Relaxed point defects in SrKSiTe3 (Cmce)

Each is one defect in a periodic cell, named by the atoms that it adds and removes. Nearby atoms may have rearranged, and its site needn't be the most stable one. Unless it was free, the lattice is the bulk crystal's, which may come from another functional.

Si in place of one Te atom (K8Si9Sr8Te23, charge +2), loosely relaxed in r2SCAN:
48
Lattice="-12.8298 0 0 -6.4149 -7.7574 9.1657 -6.4149 7.7574 9.1657" pbc="T T T"
Te -6.446 -0.871 1.689
Sr -9.644 -0.299 2.346
Sr -3.233 -0.299 2.275
Te -12.862 -0.649 3.064
Te -4.321 2.363 4.141
Si -6.419 -1.008 4.217
Te -8.52 2.358 4.201
Si -6.408 1.193 4.948
Te -8.555 -2.101 5.032
Te -4.268 -2.098 4.983
K -12.796 -3.312 5.48
K -6.382 4.602 6.277
Sr -16.089 0.645 6.72
Sr -9.496 0.642 6.807
Si -12.818 -0.533 7.177
Te -6.369 1.015 7.506
K -6.388 -3.052 7.736
K -12.8 4.888 7.863
Te -14.742 -1.995 8.443
Te -10.914 -1.99 8.466
Si -6.417 -6.61 8.725
Te -8.519 5.562 8.943
Si -12.833 0.963 9.038
Te -17.139 5.561 8.992
Te -8.572 -5.466 9.413
Te -14.935 2.251 9.432
Te -17.097 -5.476 9.467
Te -10.735 2.251 9.474
Si -19.25 6.775 9.688
Si -12.837 -1.116 9.979
K -12.87 -4.847 10.448
K -19.275 3.011 10.541
Te -19.29 -0.951 10.754
Sr -16.071 -0.417 11.425
Sr -9.647 -0.403 11.502
K -19.274 -4.618 12.129
Te -12.861 -1.415 12.394
K -12.859 3.217 12.415
Si -19.255 -1.17 13.295
Te -17.104 2.112 13.309
Te -21.393 2.124 13.37
Te -17.142 -2.322 14.028
Te -21.351 -2.324 14.082
Si -19.243 0.995 14.112
Te -12.801 0.853 15.372
Sr -16.003 0.308 15.998
Sr -22.446 0.311 16.069
Te -19.215 0.836 16.64

Si in place of one Te atom (K8Si9Sr8Te23, charge +4), loosely relaxed in r2SCAN:
48
Lattice="-12.8298 0 0 -6.4149 -7.7574 9.1657 -6.4149 7.7574 9.1657" pbc="T T T"
Te -6.491 -1.067 1.797
Sr -3.276 -0.284 2.182
Sr -9.675 -0.305 2.371
Te -12.912 -0.548 3.02
Te -4.38 2.467 3.948
Te -8.521 2.436 4.136
Si -6.418 -0.933 4.318
Si -6.404 1.306 4.906
Te -4.213 -1.972 5.063
Te -8.582 -1.985 5.186
K -12.76 -3.151 5.409
K -6.35 4.745 6.144
Sr -16.055 0.907 6.566
Sr -9.418 0.84 6.829
Te -6.291 1.198 7.466
Si -12.801 -0.41 7.695
K -6.346 -2.998 7.783
K -12.692 4.826 7.824
Te -14.839 -2.177 8.24
Te -10.823 -2.202 8.345
Si -6.39 -6.663 8.624
Te -8.524 5.523 8.902
Te -17.139 5.501 9.036
Te -8.541 -5.482 9.249
Te -17.085 -5.495 9.367
Te -14.94 2.241 9.509
Si -12.859 -1.749 9.708
Si -12.849 0.94 9.69
Te -10.722 2.195 9.66
Si -19.257 6.734 9.654
K -13.003 -5.245 10.323
K -19.338 3.029 10.596
Te -19.377 -0.931 10.7
Sr -16.303 -0.362 11.335
Sr -9.542 -0.378 11.633
K -19.289 -4.599 12.011
Te -12.938 -0.596 11.952
K -12.891 3.324 12.658
Si -19.258 -1.181 13.269
Te -17.118 2.132 13.329
Te -21.377 2.153 13.5
Te -17.116 -2.349 13.899
Te -21.324 -2.391 14.085
Si -19.229 0.973 14.137
Te -12.726 0.708 15.248
Sr -15.961 0.25 15.899
Sr -22.377 0.217 16.1
Te -19.143 0.636 16.646

Si in place of one Te atom (K8Si9Sr8Te23, charge -2), loosely relaxed in r2SCAN:
48
Lattice="-12.8298 0 0 -6.4149 -7.7574 9.1657 -6.4149 7.7574 9.1657" pbc="T T T"
Te -6.443 -0.887 1.612
Sr -3.219 -0.373 2.305
Sr -9.654 -0.361 2.353
Te -12.859 -0.845 2.977
K -12.862 2.878 3.429
Si -6.421 -1.087 4.145
Te -8.513 2.246 4.237
Te -4.305 2.238 4.212
Te -8.523 -2.236 4.925
Te -4.314 -2.241 4.897
Si -6.408 1.08 4.994
K -12.81 -2.869 6.006
K -6.392 4.716 5.959
Si -12.812 0.821 6.127
Sr -15.838 0.423 6.848
Sr -9.798 0.435 6.874
Te -6.395 0.867 7.5
K -12.824 4.44 7.714
K -6.406 -2.958 7.817
Si -12.823 1.025 8.362
Si -6.417 -6.691 8.766
Te -8.537 5.524 8.819
Te -14.959 -2.277 8.854
Te -10.693 -2.272 8.872
Te -17.119 5.527 8.858
Te -17.151 -5.516 9.54
Te -8.522 -5.518 9.508
Si -12.829 -1.001 9.518
Te -14.938 2.154 9.546
Te -10.717 2.162 9.568
Si -19.251 6.663 9.612
K -19.267 2.986 10.503
K -12.834 -4.626 10.572
Te -19.259 -0.837 10.819
Sr -16.007 -0.372 11.412
Sr -9.673 -0.368 11.44
Te -12.845 -0.905 12.13
K -12.839 2.985 12.295
Si -19.246 -1.052 13.343
Te -17.137 2.253 13.422
Te -21.353 2.252 13.452
Te -21.363 -2.196 14.106
Te -17.129 -2.208 14.081
Si -19.24 1.109 14.204
Te -12.811 0.853 15.393
Sr -16.028 0.378 16.039
Sr -22.435 0.386 16.079
Te -19.224 0.88 16.733

Si in place of one Te atom (K8Si9Sr8Te23, charge +3, atomic moments summing to 0.5 μB), relaxed in r2SCAN:
48
Lattice="-12.8298 0 0 -6.4149 -7.7574 9.1657 -6.4149 7.7574 9.1657" pbc="T T T"
Te -6.464 -0.895 1.702
Sr -3.25 -0.288 2.244
Sr -9.651 -0.28 2.358
Te -12.88 -0.619 3.091
Te -4.34 2.391 4.098
Si -6.419 -0.996 4.227
Te -8.514 2.389 4.199
Si -6.407 1.211 4.941
Te -8.558 -2.094 5.048
Te -4.266 -2.111 4.965
K -12.79 -3.306 5.48
K -6.361 4.638 6.227
Sr -16.102 0.644 6.654
Sr -9.455 0.646 6.806
Si -12.807 -0.604 7.341
Te -6.344 1.026 7.501
K -6.377 -3.024 7.741
K -12.769 4.928 7.862
Te -14.755 -2.103 8.434
Te -10.902 -2.099 8.494
Si -6.407 -6.634 8.721
Te -8.513 5.556 8.938
Te -17.139 5.553 9.026
Si -12.838 1.041 9.085
Te -17.099 -5.458 9.428
Te -8.558 -5.461 9.36
Te -14.953 2.25 9.405
Te -10.73 2.239 9.507
Si -19.252 6.759 9.709
Si -12.847 -1.171 9.904
K -12.898 -4.927 10.421
K -19.289 3.001 10.545
Te -19.309 -0.967 10.752
Sr -16.146 -0.427 11.431
Sr -9.604 -0.422 11.561
K -19.283 -4.617 12.113
Te -12.884 -1.071 12.357
K -12.887 3.188 12.493
Si -19.255 -1.186 13.302
Te -17.103 2.116 13.295
Te -21.397 2.13 13.384
Te -17.133 -2.337 14.02
Te -21.347 -2.342 14.108
Si -19.24 0.989 14.097
Te -12.777 0.784 15.349
Sr -15.995 0.301 15.972
Sr -22.416 0.297 16.085
Te -19.192 0.852 16.625

Si in place of one Te atom (K8Si9Sr8Te23, charge +1, atomic moments summing to 0.4 μB), relaxed in r2SCAN:
48
Lattice="-12.8298 0 0 -6.4149 -7.7574 9.1657 -6.4149 7.7574 9.1657" pbc="T T T"
Te -6.487 -0.799 1.653
Sr -3.267 -0.2 2.225
Sr -9.683 -0.392 2.382
Te -12.912 -0.688 3.043
Si -6.434 -1.046 4.175
Te -4.518 2.397 4.157
Te -8.708 2.21 4.38
Te -8.499 -2.299 4.949
Te -4.241 -2.062 4.878
Si -6.54 1.113 5.019
K -12.419 -3.277 5.811
K -6.498 4.654 6.144
Si -13.114 -0.188 6.78
Sr -16.183 0.793 6.753
Sr -9.681 0.199 6.94
Te -6.485 0.862 7.559
K -6.247 -3.032 7.703
K -12.644 4.887 7.893
Te -14.658 -1.905 8.22
Si -6.332 -6.613 8.726
Si -12.843 0.978 8.845
Te -8.539 5.63 8.881
Te -17.171 5.506 8.955
Te -10.667 -2.323 9.054
Te -8.466 -5.432 9.373
Te -10.714 2.212 9.392
Te -17.025 -5.496 9.544
Te -14.907 2.272 9.485
Si -19.244 6.769 9.669
Si -12.732 -1.111 9.788
K -13.095 -4.765 10.532
K -19.418 3.042 10.518
Te -19.35 -0.976 10.803
Sr -16.11 -0.418 11.287
Sr -9.694 -0.408 11.636
K -19.262 -4.649 12.224
Te -13.03 -1.184 12.256
K -12.774 3.098 12.356
Te -17.104 2.11 13.201
Si -19.241 -1.151 13.337
Te -21.35 2.222 13.474
Te -17.099 -2.274 14.017
Si -19.215 1.033 14.11
Te -21.312 -2.315 14.209
Te -12.666 0.884 15.369
Sr -15.904 0.384 15.904
Sr -22.335 0.326 16.156
Te -19.089 0.912 16.643

Te in place of one K atom (K7Si8Sr8Te25, charge +1), relaxed in r2SCAN:
48
Lattice="-12.8298 0 0 -6.4149 -7.7574 9.1657 -6.4149 7.7574 9.1657" pbc="T T T"
Te -6.329 -0.915 1.653
Sr -9.512 -0.408 2.254
Sr -3.221 -0.145 2.477
Te -12.772 -0.644 2.948
Te -13.643 2.415 3.36
Si -6.385 -1.073 4.189
Te -8.694 2.167 4.242
Te -4.505 2.353 4.299
Te -8.459 -2.329 4.902
Te -4.215 -2.142 4.968
Si -6.551 1.104 5.002
K -13.039 -3.1 5.949
K -6.693 4.688 5.995
Te -12.829 0.851 6.254
Sr -9.632 0.264 6.824
Sr -16.076 0.52 6.923
Te -6.483 0.93 7.528
K -12.651 4.664 7.715
K -6.228 -2.91 7.779
Si -6.24 -6.496 8.811
Te -10.768 -2.321 8.78
Si -12.765 1.109 8.791
Te -17.235 5.521 8.834
Te -14.945 -2.147 8.855
Te -8.601 5.728 8.982
Te -16.902 -5.483 9.443
Te -10.602 2.203 9.467
Te -14.831 2.345 9.535
Si -12.802 -1.076 9.614
Si -19.257 6.829 9.573
Te -8.217 -5.218 9.827
K -13.007 -4.735 10.54
K -19.387 3.014 10.539
Te -19.099 -0.75 10.671
Sr -9.526 -0.502 11.298
Sr -15.935 -0.251 11.461
Te -12.729 -0.869 12.146
K -12.624 3.122 12.326
Si -19.049 -1.227 13.143
Te -21.453 2.013 13.389
Te -17.299 2.259 13.462
Te -21.047 -2.72 13.677
Te -16.921 -2.228 13.986
Si -19.32 0.881 14.135
Te -12.982 1.17 15.488
Sr -16.158 0.349 15.993
Sr -22.593 0.35 16.018
Te -19.366 0.616 16.663

Te in place of one K atom (K7Si8Sr8Te25, charge +3), loosely relaxed in r2SCAN:
48
Lattice="-12.8298 0 0 -6.4149 -7.7574 9.1657 -6.4149 7.7574 9.1657" pbc="T T T"
Te -6.548 -0.968 1.649
Sr -3.399 -0.406 2.293
Sr -9.64 -0.388 2.512
Te -12.949 -0.653 3.031
Te -13.031 2.678 3.363
Te -4.351 2.216 4.116
Si -6.452 -1.13 4.188
Te -8.533 2.254 4.277
Te -4.299 -2.241 4.904
Si -6.423 1.07 4.974
Te -8.55 -2.232 5.066
K -12.758 -3.27 5.878
K -6.311 4.579 6.073
Te -12.726 0.937 6.173
Sr -15.993 0.43 6.739
Sr -9.496 0.468 6.949
Te -6.307 1.008 7.504
K -12.72 4.679 7.741
K -6.303 -2.821 7.786
Te -14.884 -2.212 8.556
Te -10.716 -2.228 8.669
Si -12.795 1.151 8.765
Te -8.506 5.717 8.84
Te -17.161 5.818 8.895
Si -6.414 -6.347 8.996
Te -14.944 2.269 9.425
Si -12.818 -1.092 9.472
Te -10.673 2.23 9.579
Si -19.285 6.929 9.63
Te -17.202 -5.272 10.03
Te -8.316 -5.118 10.188
K -12.931 -4.654 10.539
K -19.381 2.982 10.509
Te -19.289 -0.792 10.631
Sr -16.06 -0.461 11.173
Sr -9.664 -0.534 11.375
Te -12.883 -0.975 12.016
K -12.887 3.122 12.29
Si -19.151 -1.307 13.091
Te -17.256 2 13.268
Te -21.474 1.915 13.472
Te -21.05 -2.879 13.757
Te -17.038 -2.498 13.761
Si -19.322 0.785 14.127
Sr -16.038 0.132 15.695
Te -12.943 1.488 15.682
Sr -22.515 0.85 16.409
Te -19.195 0.549 16.652

Te in place of one K atom (K7Si8Sr8Te25, charge -3), loosely relaxed in r2SCAN:
48
Lattice="-12.8298 0 0 -6.4149 -7.7574 9.1657 -6.4149 7.7574 9.1657" pbc="T T T"
Te -6.504 -0.576 1.61
Sr -2.71 0.102 2.414
Sr -10.229 0.138 2.537
Te -12.885 -1.86 2.853
Te -12.916 1.97 3.135
Si -6.456 -0.887 4.079
Te -4.308 2.41 4.356
Te -8.554 2.434 4.457
Te -4.317 -2.031 4.814
Te -8.577 -2.009 4.906
Si -6.425 1.223 5.034
Te -12.787 1.103 6.042
K -12.714 -3.189 6.058
K -6.339 4.774 6.105
Sr -15.917 0.491 6.863
Sr -9.692 0.502 7.001
Te -6.373 0.852 7.542
K -6.401 -2.948 7.732
K -12.796 4.555 7.729
Te -14.92 -2.234 8.727
Te -8.569 5.628 8.717
Si -12.81 1.02 8.775
Te -17.052 5.622 8.817
Si -6.397 -6.624 8.857
Te -10.713 -2.237 8.863
Te -8.602 -5.394 9.101
Te -17.053 -5.363 9.212
Te -14.936 2.156 9.65
Si -19.238 6.599 9.594
Si -12.842 -1.111 9.662
Te -10.734 2.173 9.76
K -19.293 2.855 10.404
K -12.9 -4.709 10.669
Te -19.323 -0.882 10.777
Sr -16.082 -0.508 11.401
Sr -9.686 -0.47 11.564
Te -12.907 -1.18 12.196
K -12.905 3.098 12.516
Si -19.265 -1.143 13.303
Te -17.109 2.156 13.251
Te -21.354 2.201 13.366
Te -17.146 -2.242 14.057
Si -19.226 1.049 14.096
Te -21.359 -2.219 14.166
Te -12.748 0.759 15.404
Sr -15.977 0.354 15.869
Sr -22.377 0.391 16.032
Te -19.156 0.978 16.631

Te in place of one K atom (K7Si8Sr8Te25, charge +2, atomic moments summing to 0.6 μB), loosely relaxed in r2SCAN:
48
Lattice="-12.8298 0 0 -6.4149 -7.7574 9.1657 -6.4149 7.7574 9.1657" pbc="T T T"
Te -6.358 -0.897 1.653
Sr -9.549 -0.368 2.293
Sr -3.241 -0.242 2.405
Te -12.814 -0.683 3.003
Te -13.59 2.407 3.406
Si -6.394 -1.072 4.194
Te -8.581 2.23 4.226
Te -4.426 2.345 4.28
Te -8.481 -2.262 4.945
Te -4.224 -2.112 4.978
Si -6.494 1.101 5.01
K -13.006 -3.158 5.963
K -6.625 4.724 6.033
Te -12.821 0.894 6.253
Sr -9.61 0.341 6.847
Sr -16.065 0.522 6.948
Te -6.454 1.012 7.539
K -12.677 4.62 7.629
K -6.216 -2.949 7.785
Te -10.76 -2.273 8.705
Te -14.945 -2.145 8.804
Si -12.79 1.14 8.81
Si -6.269 -6.491 8.87
Te -17.221 5.564 8.856
Te -8.586 5.729 8.937
Te -16.942 -5.459 9.53
Te -10.619 2.22 9.479
Si -12.805 -1.071 9.576
Te -14.867 2.351 9.555
Si -19.263 6.823 9.612
Te -8.259 -5.224 9.899
K -12.934 -4.665 10.534
K -19.364 3.015 10.54
Te -19.12 -0.791 10.625
Sr -9.541 -0.535 11.28
Sr -15.95 -0.298 11.416
Te -12.745 -0.896 12.111
K -12.66 3.11 12.343
Si -19.066 -1.259 13.109
Te -21.477 1.964 13.377
Te -17.301 2.18 13.406
Te -21.064 -2.729 13.709
Te -16.944 -2.293 13.923
Si -19.339 0.854 14.119
Te -13.003 1.23 15.542
Sr -16.16 0.279 15.915
Sr -22.603 0.414 16.081
Te -19.354 0.581 16.659

Te in place of one K atom (K7Si8Sr8Te25, charge -2, atomic moments summing to 0.5 μB), relaxed in r2SCAN:
48
Lattice="-12.8298 0 0 -6.4149 -7.7574 9.1657 -6.4149 7.7574 9.1657" pbc="T T T"
Te -6.605 -0.603 1.596
Sr -3.022 0.006 2.195
Te -13.129 -1.823 2.835
Sr -10.487 0.228 2.829
Te -13.358 2.061 3.438
Si -6.517 -0.902 4.074
Te -4.436 2.418 4.169
Te -4.355 -2.08 4.674
Te -8.628 2.408 4.703
Te -8.615 -2.048 4.925
Si -6.448 1.205 5.056
K -6.181 4.84 6.022
K -12.481 -3.155 6.063
Te -12.458 0.682 6.228
Sr -15.737 0.526 6.434
Sr -9.347 0.303 7.258
Te -6.089 0.817 7.555
K -6.227 -2.966 7.712
K -12.507 4.808 7.783
Te -8.556 5.607 8.543
Te -14.914 -2.188 8.636
Si -6.351 -6.715 8.789
Si -12.691 1.003 8.754
Te -17.053 5.553 8.927
Te -8.498 -5.429 9.098
Te -10.703 -2.329 9.156
Te -14.826 2.245 9.238
Te -17.105 -5.413 9.439
Si -12.856 -1.122 9.648
Si -19.263 6.535 9.572
Te -10.682 2.183 9.738
K -19.509 2.899 10.408
K -13.209 -4.758 10.623
Te -19.514 -0.86 10.782
Sr -16.245 -0.384 11.168
Sr -9.791 -0.403 11.826
Te -13.1 -0.893 12.159
K -13.08 3.101 12.38
Te -17.139 2.208 13.137
Si -19.299 -1.135 13.303
Te -21.341 2.272 13.552
Te -17.122 -2.228 13.872
Si -19.2 1.058 14.089
Te -21.341 -2.189 14.332
Te -12.561 0.745 15.411
Sr -15.836 0.36 15.681
Sr -22.213 0.372 16.284
Te -18.955 0.952 16.614

Te in place of one Sr atom (K8Si8Sr7Te25, charge +2), relaxed in r2SCAN:
48
Lattice="-12.8298 0 0 -6.4149 -7.7574 9.1657 -6.4149 7.7574 9.1657" pbc="T T T"
Te -6.683 -0.756 1.57
Te -9.653 -0.333 2.297
Sr -3.247 -0.302 2.257
Te -12.642 -0.76 3.005
Si -6.522 -1.084 4.087
Te -8.746 2.037 4.103
Te -4.459 2.252 4.187
Te -8.724 -2.207 4.642
Te -4.426 -2.252 4.782
Si -6.538 1.062 4.956
K -12.827 -3.104 6.025
K -6.392 4.745 5.961
Te -12.941 0.894 6.203
Sr -9.793 0.329 6.888
Sr -16.14 0.404 6.872
Te -6.576 0.899 7.467
K -12.813 4.651 7.71
K -6.452 -2.952 7.814
Si -12.89 1.085 8.74
Si -6.306 -6.696 8.778
Te -10.751 -2.252 8.844
Te -15.014 -2.206 8.765
Te -8.423 5.504 8.926
Te -16.958 5.544 9.138
Te -8.393 -5.505 9.517
Te -15.002 2.238 9.487
Te -10.769 2.235 9.495
Si -12.881 -1.09 9.568
Te -16.938 -5.719 9.669
Si -19.169 6.675 9.654
K -12.939 -4.647 10.497
K -19.251 2.932 10.594
Te -19.27 -0.89 10.809
Sr -16.063 -0.385 11.425
Sr -9.652 -0.372 11.479
Te -12.875 -0.908 12.106
K -12.903 2.918 12.329
K -19.198 -4.668 12.417
Si -19.223 -1.087 13.344
Te -17.094 2.237 13.374
Te -21.329 2.236 13.455
Te -21.342 -2.258 14.092
Te -17.081 -2.215 14.089
Si -19.193 1.089 14.169
Te -12.642 0.885 15.434
Sr -15.923 0.402 15.978
Sr -22.269 0.323 16.064
Te -19.105 0.901 16.704

Te in place of one Sr atom (K8Si8Sr7Te25, charge -2), relaxed in r2SCAN:
48
Lattice="-12.8298 0 0 -6.4149 -7.7574 9.1657 -6.4149 7.7574 9.1657" pbc="T T T"
Te -6.425 -0.925 1.68
Sr -3.239 -0.343 2.258
Te -12.864 -1.146 2.798
Te -10.47 0.483 3.373
Si -6.41 -1.133 4.183
Te -4.291 2.246 4.232
Te -8.413 2.428 4.373
Te -4.164 -2.097 4.953
Si -6.387 1.062 5.019
Te -8.27 -2.522 5.102
K -12.996 -3.008 5.912
K -6.38 4.768 5.934
Te -12.931 0.905 6.282
Sr -9.714 0.171 6.555
Sr -16.096 0.488 6.934
Te -6.467 0.872 7.555
K -6.304 -2.855 7.839
K -12.799 4.688 7.861
Si -6.343 -6.653 8.623
Te -17.15 5.421 8.643
Te -10.813 -2.355 8.767
Te -15.026 -2.217 8.844
Si -12.875 1.032 8.789
Te -8.536 5.577 8.752
Te -17.131 -5.309 9.108
Te -10.685 2.11 9.441
Si -19.162 6.655 9.433
Te -8.462 -5.527 9.452
Si -12.866 -1.15 9.584
Te -14.925 2.234 9.653
K -13.172 -4.966 10.479
K -19.236 3.095 10.508
Te -19.202 -0.848 10.804
Sr -9.619 -0.479 11.365
Sr -15.999 -0.354 11.517
Te -12.808 -0.976 12.11
K -19.097 -4.677 12.195
K -12.613 3.079 12.391
Si -19.222 -1.107 13.325
Te -21.395 2.142 13.378
Te -17.177 2.259 13.425
Te -21.311 -2.312 14.038
Te -17.099 -2.224 14.105
Si -19.261 1.054 14.165
Te -12.861 0.752 15.257
Sr -22.475 0.271 16.048
Sr -16.023 0.423 16.039
Te -19.254 0.792 16.684

Te in place of one Sr atom (K8Si8Sr7Te25, charge -4), loosely relaxed in r2SCAN:
48
Lattice="-12.8298 0 0 -6.4149 -7.7574 9.1657 -6.4149 7.7574 9.1657" pbc="T T T"
Te -6.517 -0.833 1.582
Sr -3.197 -0.395 1.924
Te -11.392 -0.275 3.492
Te -4.283 2.215 4.004
Si -6.45 -1.095 4.078
Te -13.912 -1.218 4.189
Te -8.403 2.396 4.368
Te -4.298 -2.227 4.763
Si -6.355 1.084 4.94
Te -8.339 -2.431 5.019
K -6.305 4.735 5.959
K -12.633 -3.489 6.246
Sr -9.704 0.2 6.443
Sr -15.742 0.385 6.485
Te -12.644 1.61 6.482
Te -6.206 0.839 7.455
K -6.224 -2.927 7.71
K -12.162 4.834 7.95
Te -8.632 5.679 8.407
Si -6.268 -6.745 8.615
Te -14.93 -2.144 8.645
Te -17.231 5.432 8.741
Te -10.707 -2.172 8.814
Si -12.791 1.27 8.931
Te -17.063 -5.328 9.228
Te -8.399 -5.451 9.286
Si -12.837 -1.004 9.505
Te -14.968 2.298 9.631
Si -19.224 6.713 9.774
Te -10.622 2.141 9.885
K -13.225 -4.899 10.5
K -19.563 3.39 10.521
Te -19.367 -0.894 10.728
Sr -16.127 -0.362 11.243
Sr -9.709 -0.527 11.616
Te -12.961 -1.016 12.04
K -19.019 -4.795 12.156
K -12.843 3.05 12.434
Si -19.224 -1.165 13.249
Te -17.204 2.214 13.183
Te -21.405 2.064 13.514
Te -17.034 -2.211 13.885
Si -19.22 0.992 14.099
Te -21.239 -2.367 14.153
Te -12.62 0.812 15.188
Sr -15.817 0.486 15.806
Sr -22.355 0.164 16.27
Te -19.05 0.789 16.627

Te in place of one Sr atom (K8Si8Sr7Te25, charge +1, atomic moments summing to 0.6 μB), relaxed in r2SCAN:
48
Lattice="-12.8298 0 0 -6.4149 -7.7574 9.1657 -6.4149 7.7574 9.1657" pbc="T T T"
Te -6.382 -0.867 1.509
Sr -3.252 -0.333 2.236
Te -9.663 -0.17 2.332
Te -12.982 -0.886 3.057
Si -6.445 -1.079 4.014
Te -8.654 2.122 4.13
Te -4.392 2.27 4.206
Te -8.698 -2.128 4.539
Te -4.407 -2.251 4.873
Si -6.474 1.056 4.925
K -12.846 -3.092 5.992
K -6.321 4.734 5.99
Te -12.904 0.881 6.217
Sr -9.746 0.326 6.843
Sr -16.105 0.384 6.85
Te -6.533 0.881 7.449
K -12.763 4.668 7.746
K -6.439 -2.966 7.803
Si -12.877 1.079 8.748
Si -6.364 -6.705 8.81
Te -10.751 -2.251 8.841
Te -14.997 -2.233 8.784
Te -8.449 5.507 8.8
Te -16.992 5.623 9.269
Te -8.459 -5.482 9.468
Te -14.991 2.239 9.48
Te -10.743 2.202 9.499
Si -12.877 -1.096 9.575
Te -17.028 -5.643 9.661
Si -19.26 6.675 9.721
K -12.906 -4.727 10.486
K -19.32 3.002 10.608
Te -19.291 -0.883 10.801
Sr -16.075 -0.379 11.411
Sr -9.665 -0.393 11.494
Te -12.886 -0.907 12.113
K -12.865 2.985 12.32
K -19.25 -4.747 12.424
Si -19.237 -1.091 13.336
Te -17.116 2.237 13.352
Te -21.368 2.207 13.475
Te -21.346 -2.257 14.112
Te -17.1 -2.227 14.058
Si -19.212 1.084 14.158
Te -12.652 0.86 15.456
Sr -15.932 0.387 15.964
Sr -22.292 0.315 16.143
Te -19.114 0.892 16.685

Te in place of one Sr atom (K8Si8Sr7Te25, charge -1, atomic moments summing to 0.6 μB), relaxed in r2SCAN:
48
Lattice="-12.8298 0 0 -6.4149 -7.7574 9.1657 -6.4149 7.7574 9.1657" pbc="T T T"
Te -6.367 -0.84 1.623
Sr -3.211 -0.373 2.292
Te -12.814 -1.222 2.774
Te -10.312 0.112 3.328
Si -6.368 -1.056 4.111
Te -4.226 2.248 4.282
Te -8.386 2.354 4.279
Te -8.386 -2.301 4.954
Te -4.243 -2.173 4.955
Si -6.338 1.088 5.019
K -6.407 4.79 5.887
K -12.96 -3.072 5.975
Te -12.958 0.856 6.24
Sr -9.729 0.329 6.666
Sr -16.112 0.41 6.96
Te -6.483 0.845 7.539
K -6.41 -2.976 7.815
K -12.866 4.746 7.844
Te -17.156 5.413 8.581
Si -6.386 -6.661 8.693
Te -10.766 -2.274 8.77
Si -12.885 1.056 8.755
Te -8.544 5.54 8.769
Te -15.001 -2.245 8.873
Te -17.173 -5.394 9.346
Te -10.723 2.171 9.426
Si -19.165 6.613 9.39
Te -8.509 -5.562 9.523
Si -12.856 -1.117 9.578
Te -14.957 2.227 9.59
K -12.948 -4.874 10.485
K -19.208 3.034 10.477
Te -19.207 -0.881 10.785
Sr -9.605 -0.428 11.385
Sr -16.014 -0.367 11.513
Te -12.802 -0.893 12.104
K -12.707 3.1 12.326
K -19.121 -4.785 12.357
Si -19.227 -1.099 13.312
Te -21.386 2.171 13.37
Te -17.147 2.254 13.407
Te -21.329 -2.263 14.045
Te -17.117 -2.231 14.113
Si -19.251 1.072 14.138
Te -12.866 0.888 15.314
Sr -22.48 0.331 16.078
Sr -16.044 0.405 16.055
Te -19.26 0.858 16.661

Te in place of one Si atom (K8Si7Sr8Te25, charge +2), loosely relaxed in r2SCAN:
48
Lattice="-12.8298 0 0 -6.4149 -7.7574 9.1657 -6.4149 7.7574 9.1657" pbc="T T T"
Te -6.536 -0.959 1.692
Sr -3.315 -0.474 2.271
Sr -9.715 -0.48 2.478
Te -12.98 -1.278 3.078
Te -4.317 2.227 4.107
Si -6.443 -1.1 4.232
Te -8.523 2.251 4.229
Te -4.325 -2.279 4.935
Si -6.406 1.102 4.975
Te -8.521 -2.269 5.072
Te -12.751 0.452 5.607
K -6.332 4.672 5.957
K -12.739 -3.231 6.166
Sr -16.036 0.395 6.669
Sr -9.505 0.423 6.832
Te -6.332 0.947 7.511
K -12.781 5.023 7.741
K -6.35 -3.134 7.833
Te -12.786 1.161 8.511
Si -6.414 -6.767 8.82
Te -8.519 5.377 8.844
Te -14.946 -2.143 8.855
Te -10.675 -2.148 8.957
Te -17.103 5.404 8.956
Te -15.114 2.585 9.188
Te -10.513 2.622 9.303
Te -8.536 -5.64 9.553
Te -17.153 -5.65 9.667
Si -12.825 -1.178 9.72
Si -19.254 6.552 9.65
K -12.922 -4.859 10.518
K -19.27 2.91 10.606
Te -19.298 -0.847 10.79
Sr -16.132 -0.257 11.431
Sr -9.596 -0.235 11.569
Te -12.88 -0.574 12.135
K -19.321 -4.564 12.311
K -12.901 3.194 12.264
Si -19.25 -1.054 13.329
Te -17.113 2.279 13.421
Te -21.364 2.3 13.525
Te -17.113 -2.213 14.018
Te -21.37 -2.2 14.109
Si -19.232 1.11 14.172
Te -12.766 0.806 15.459
Sr -15.996 0.371 15.993
Sr -22.4 0.366 16.144
Te -19.177 0.897 16.707

Te in place of one Si atom (K8Si7Sr8Te25, charge -2), loosely relaxed in r2SCAN:
48
Lattice="-12.8298 0 0 -6.4149 -7.7574 9.1657 -6.4149 7.7574 9.1657" pbc="T T T"
Te -6.45 -1.128 1.625
Sr -3.23 -0.422 2.225
Sr -9.648 -0.41 2.291
Te -12.858 -0.804 2.834
Te -8.521 2.194 4.128
Te -4.302 2.185 4.092
Si -6.428 -1.123 4.153
Si -6.408 1.063 4.912
Te -8.56 -2.194 5.006
Te -4.293 -2.216 4.95
K -12.815 -2.789 5.889
Te -12.824 0.891 5.912
K -6.383 4.488 6.089
Sr -15.875 0.499 6.82
Sr -9.774 0.493 6.836
Te -6.392 0.887 7.414
K -12.878 4.148 7.573
K -6.391 -2.883 7.861
Si -6.406 -6.608 8.689
Te -8.519 5.607 8.699
Te -14.888 -2.089 8.797
Te -10.751 -2.11 8.837
Te -17.124 5.586 8.76
Te -8.538 -5.471 9.441
Te -17.118 -5.473 9.493
Si -19.244 6.727 9.486
Te -15.701 2.151 9.605
Te -9.833 2.157 9.573
Si -12.819 -1.013 9.762
Te -12.756 1.594 9.792
K -12.85 -4.675 10.491
K -19.22 2.939 10.499
Te -19.275 -0.875 10.885
Sr -16.033 -0.406 11.506
Sr -9.679 -0.354 11.546
Te -12.862 -1.395 12.262
K -19.281 -4.759 12.364
K -12.929 3.166 12.698
Si -19.258 -1.083 13.405
Te -17.171 2.245 13.521
Te -21.319 2.265 13.575
Te -21.379 -2.232 14.148
Te -17.141 -2.245 14.127
Si -19.242 1.066 14.314
Te -12.795 0.896 15.337
Sr -16.024 0.39 16.021
Sr -22.419 0.388 16.086
Te -19.212 0.757 16.834
